Relaxed structures: P63/mmc Ti3Al(10-10) on F-43m BAs(110)

3 cells of Ti3Al(10-10) on 5 of BAs(110), with [0001] along [001]; the film is strained by +3.4% and −1.9% in the plane and +0.1% along its normal. The learned potential PET-MAD placed the film on the substrate, for up to three pairs of terminations. DFT then relaxed up to 6 Å on each side of the interface, with the rest of the substrate held and the rest of the film rigid, and the same atoms of each slab alone.

The strained slab of P63/mmc Ti3Al(10-10) alone (18 Al and 54 Ti atoms), relaxed in r2SCAN+rVV10:
72
Lattice="0 4.7805 0 -16.9015 0 0 0 0 26.88" pbc="T T F"
Ti -12.402 1.714 6.777
Ti -6.768 1.715 6.777
Ti -1.134 1.713 6.777
Al -15.22 1.715 6.87
Al -9.586 1.716 6.87
Al -3.952 1.714 6.87
Ti -16.636 4.106 7.667
Ti -13.802 4.105 7.668
Ti -11.002 4.108 7.666
Ti -8.168 4.107 7.668
Ti -5.368 4.105 7.667
Ti -2.534 4.104 7.668
Ti -16.636 1.717 9.32
Ti -13.804 1.715 9.32
Ti -11.002 1.718 9.32
Ti -8.17 1.716 9.32
Ti -5.368 1.716 9.32
Ti -2.537 1.715 9.32
Al -15.22 4.106 10.102
Al -9.587 4.107 10.102
Al -3.953 4.106 10.102
Ti -12.404 4.107 10.209
Ti -6.771 4.107 10.209
Ti -1.137 4.107 10.209
Ti -15.218 1.716 11.717
Ti -9.584 1.716 11.717
Ti -3.95 1.716 11.717
Al -12.4 1.717 11.781
Al -6.767 1.717 11.781
Al -1.133 1.717 11.781
Ti -16.649 4.101 12.606
Ti -13.795 4.113 12.609
Ti -11.016 4.101 12.606
Ti -8.162 4.113 12.609
Ti -5.382 4.101 12.606
Ti -2.528 4.113 12.609
Ti -16.648 1.714 14.271
Ti -13.791 1.719 14.271
Ti -11.014 1.714 14.271
Ti -8.157 1.719 14.271
Ti -5.38 1.714 14.271
Ti -2.523 1.719 14.271
Al -12.403 4.105 15.097
Al -6.769 4.105 15.097
Al -1.136 4.105 15.097
Ti -15.221 4.108 15.163
Ti -9.587 4.108 15.163
Ti -3.953 4.108 15.163
Al -15.218 1.717 16.745
Ti -12.399 1.716 16.694
Al -9.584 1.717 16.745
Ti -6.766 1.716 16.694
Al -3.95 1.717 16.745
Ti -1.132 1.716 16.694
Ti -16.639 4.106 17.596
Ti -13.805 4.108 17.59
Ti -11.005 4.106 17.596
Ti -8.171 4.108 17.59
Ti -5.371 4.106 17.596
Ti -2.537 4.108 17.59
Ti -16.594 1.715 19.203
Ti -13.82 1.722 19.198
Ti -10.96 1.715 19.203
Ti -8.187 1.722 19.198
Ti -5.326 1.715 19.203
Ti -2.553 1.722 19.198
Al -15.216 4.109 20.016
Al -9.582 4.109 20.016
Al -3.948 4.109 20.016
Ti -12.401 4.106 20.082
Ti -6.767 4.106 20.082
Ti -1.133 4.106 20.082

The interface (18 Al, 70 As, 70 B and 54 Ti atoms), relaxed in r2SCAN+rVV10:
212
Lattice="0 4.7805 0 -16.9015 0 0 0 0 50.4" pbc="T T F"
As -13.525 1.116 6.881
As -10.144 1.116 6.881
As -6.764 1.116 6.881
As -3.384 1.116 6.881
As -0.004 1.116 6.881
B -15.214 2.119 7.407
B -11.834 2.119 7.407
B -8.454 2.119 7.407
B -5.073 2.119 7.407
B -1.693 2.119 7.407
As -15.211 3.611 8.722
As -11.831 3.611 8.722
As -8.451 3.611 8.722
As -5.071 3.611 8.722
As -1.69 3.611 8.722
B -13.522 4.776 8.707
B -10.142 4.776 8.707
B -6.762 4.776 8.707
B -3.381 4.776 8.707
B -0.001 4.776 8.707
As -16.899 1.188 10.408
As -13.519 1.188 10.408
As -10.138 1.188 10.408
As -6.758 1.188 10.408
As -3.378 1.188 10.408
B -15.209 2.383 10.425
B -11.828 2.383 10.425
B -8.448 2.383 10.425
B -5.068 2.383 10.425
B -1.688 2.383 10.425
B -13.521 0 12.1
B -10.141 0 12.1
B -6.761 0 12.1
B -3.38 0 12.1
B 0 0 12.1
As -15.211 3.585 12.1
As -11.831 3.585 12.1
As -8.451 3.585 12.1
As -5.07 3.585 12.1
As -1.69 3.585 12.1
As -13.521 1.195 13.79
As -10.141 1.195 13.79
As -6.761 1.195 13.79
As -3.38 1.195 13.79
As 0 1.195 13.79
B -15.211 2.39 13.79
B -11.831 2.39 13.79
B -8.451 2.39 13.79
B -5.07 2.39 13.79
B -1.69 2.39 13.79
B -13.521 0 15.481
B -10.141 0 15.481
B -6.761 0 15.481
B -3.38 0 15.481
B 0 0 15.481
As -15.211 3.585 15.481
As -11.831 3.585 15.481
As -8.451 3.585 15.481
As -5.07 3.585 15.481
As -1.69 3.585 15.481
As -13.521 1.195 17.171
As -10.141 1.195 17.171
As -6.761 1.195 17.171
As -3.38 1.195 17.171
As 0 1.195 17.171
B -15.211 2.39 17.171
B -11.831 2.39 17.171
B -8.451 2.39 17.171
B -5.07 2.39 17.171
B -1.69 2.39 17.171
B -13.521 0 18.861
B -10.141 0 18.861
B -6.761 0 18.861
B -3.38 0 18.861
B 0 0 18.861
As -15.211 3.585 18.861
As -11.831 3.585 18.861
As -8.451 3.585 18.861
As -5.07 3.585 18.861
As -1.69 3.585 18.861
As -13.521 1.195 20.551
As -10.141 1.195 20.551
As -6.761 1.195 20.551
As -3.38 1.195 20.551
As 0 1.195 20.551
B -15.211 2.39 20.551
B -11.831 2.39 20.551
B -8.451 2.39 20.551
B -5.07 2.39 20.551
B -1.69 2.39 20.551
B -13.521 0 22.241
B -10.141 0 22.241
B -6.761 0 22.241
B -3.38 0 22.241
B 0 0 22.241
As -15.211 3.585 22.241
As -11.831 3.585 22.241
As -8.451 3.585 22.241
As -5.07 3.585 22.241
As -1.69 3.585 22.241
As -13.521 1.195 23.931
As -10.141 1.195 23.931
As -6.761 1.195 23.931
As -3.38 1.195 23.931
As 0 1.195 23.931
B -15.211 2.39 23.931
B -11.831 2.39 23.931
B -8.451 2.39 23.931
B -5.07 2.39 23.931
B -1.69 2.39 23.931
B -13.519 0 25.616
B -10.141 0.013 25.594
B -6.763 0 25.616
As -15.207 3.573 25.625
As -11.829 3.609 25.593
As -8.453 3.609 25.593
As -5.075 3.573 25.625
As -1.69 3.562 25.616
B -16.893 4.759 25.643
B -3.389 4.759 25.644
B -1.69 2.296 27.248
B -11.816 2.417 27.248
B -8.466 2.417 27.248
As -13.484 1.21 27.311
As -10.141 1.23 27.263
As -6.798 1.21 27.311
B -15.189 2.366 27.302
B -5.093 2.365 27.303
As -16.881 1.139 27.392
As -3.401 1.139 27.393
As -1.689 3.458 28.899
B -13.402 0.106 29.039
B -6.879 0.106 29.039
B -10.141 0.152 28.995
As -15.097 3.566 29.038
As -11.758 3.612 28.975
As -8.524 3.612 28.975
As -5.185 3.566 29.038
B -3.375 4.721 29.212
B -0.005 4.722 29.212
Ti -11.589 1.403 30.568
Ti -8.693 1.402 30.567
Ti -14.429 1.529 30.658
Ti -5.852 1.529 30.657
Ti -3.021 1.813 30.69
Ti -0.359 1.813 30.69
Ti -13.148 3.889 31.195
Ti -7.134 3.889 31.195
Ti -1.69 4.318 31.251
Al -10.141 3.864 31.383
Al -15.887 4.126 31.504
Al -4.394 4.127 31.504
Ti -10.141 1.57 32.904
Al -12.959 1.602 32.957
Al -7.322 1.602 32.956
Ti -15.783 1.689 32.996
Ti -4.499 1.69 32.996
Al -1.69 1.726 33.04
Ti -11.589 3.992 33.733
Ti -8.693 3.994 33.733
Ti -14.347 4.026 33.784
Ti -5.935 4.025 33.784
Ti -3.053 4.096 33.825
Ti -0.328 4.094 33.825
Ti -11.568 1.645 35.459
Ti -5.934 1.645 35.459
Ti -0.3 1.645 35.459
Ti -14.345 1.65 35.46
Ti -8.711 1.65 35.46
Ti -3.078 1.65 35.46
Al -12.957 4.036 36.286
Al -7.324 4.036 36.286
Al -1.69 4.036 36.286
Ti -15.775 4.039 36.351
Ti -10.141 4.039 36.351
Ti -4.507 4.039 36.351
Al -15.771 1.648 37.948
Ti -12.955 1.647 37.884
Al -10.138 1.648 37.948
Ti -7.322 1.647 37.884
Al -4.504 1.648 37.948
Ti -1.688 1.647 37.884
Ti -14.387 4.032 38.774
Ti -11.533 4.044 38.776
Ti -8.753 4.032 38.774
Ti -5.899 4.044 38.776
Ti -3.119 4.032 38.774
Ti -0.265 4.044 38.776
Ti -14.379 1.647 40.441
Ti -11.532 1.649 40.44
Ti -8.745 1.647 40.441
Ti -5.898 1.649 40.44
Ti -3.111 1.647 40.441
Ti -0.264 1.649 40.44
Al -15.774 4.037 41.227
Al -10.14 4.037 41.227
Al -4.506 4.037 41.227
Ti -12.956 4.042 41.362
Ti -7.322 4.042 41.362
Ti -1.688 4.042 41.362
Ti -15.772 1.642 42.802
Ti -10.138 1.642 42.802
Ti -4.504 1.642 42.802
Al -12.956 1.647 42.971
Al -7.322 1.647 42.971
Al -1.688 1.647 42.971
Ti -14.463 4.037 43.63
Ti -11.448 4.035 43.633
Ti -8.829 4.037 43.63
Ti -5.814 4.035 43.633
Ti -3.195 4.037 43.63
Ti -0.18 4.035 43.633

The strained slab of P63/mmc Ti3Al(10-10) alone (18 Al and 54 Ti atoms), relaxed in r2SCAN+rVV10:
72
Lattice="0 4.7805 0 -16.9015 0 0 0 0 26.88" pbc="T T F"
Ti -14.266 1.611 6.917
Ti -11.652 1.611 6.916
Ti -8.633 1.611 6.917
Ti -6.018 1.611 6.916
Ti -2.999 1.611 6.917
Ti -0.384 1.611 6.916
Al -15.776 4.002 7.549
Al -10.142 4.002 7.549
Al -4.508 4.002 7.549
Ti -12.959 4.002 7.772
Ti -7.325 4.002 7.772
Ti -1.691 4.002 7.772
Ti -15.776 1.613 9.165
Ti -10.142 1.613 9.165
Ti -4.508 1.613 9.165
Al -12.959 1.611 9.317
Al -7.325 1.611 9.317
Al -1.691 1.611 9.317
Ti -14.347 4.002 10.107
Ti -11.572 4 10.107
Ti -8.713 4.002 10.107
Ti -5.938 4 10.107
Ti -3.079 4.002 10.107
Ti -0.304 4 10.107
Ti -14.347 1.614 11.782
Ti -11.57 1.608 11.782
Ti -8.713 1.614 11.782
Ti -5.936 1.608 11.782
Ti -3.079 1.614 11.782
Ti -0.302 1.608 11.782
Al -12.959 3.999 12.608
Al -7.325 3.999 12.608
Al -1.692 3.999 12.608
Ti -15.777 4.003 12.674
Ti -10.143 4.003 12.674
Ti -4.509 4.003 12.674
Ti -12.957 1.611 14.207
Ti -7.323 1.611 14.207
Ti -1.689 1.611 14.207
Al -15.773 1.611 14.27
Al -10.139 1.611 14.27
Al -4.505 1.611 14.27
Ti -14.388 3.995 15.096
Ti -11.534 4.008 15.099
Ti -8.755 3.995 15.096
Ti -5.901 4.008 15.099
Ti -3.121 3.995 15.096
Ti -0.267 4.008 15.099
Ti -14.381 1.611 16.764
Ti -11.533 1.613 16.762
Ti -8.747 1.611 16.764
Ti -5.9 1.613 16.762
Ti -3.113 1.611 16.764
Ti -0.266 1.613 16.762
Al -15.775 4.001 17.549
Al -10.142 4.001 17.549
Al -4.508 4.001 17.549
Ti -12.958 4.005 17.684
Ti -7.324 4.005 17.684
Ti -1.69 4.005 17.684
Ti -15.774 1.605 19.124
Ti -10.14 1.605 19.124
Ti -4.506 1.605 19.124
Al -12.957 1.61 19.294
Al -7.324 1.61 19.294
Al -1.69 1.61 19.294
Ti -14.465 4.001 19.952
Ti -11.449 3.999 19.955
Ti -8.831 4.001 19.952
Ti -5.815 3.999 19.955
Ti -3.197 4.001 19.952
Ti -0.182 3.999 19.955
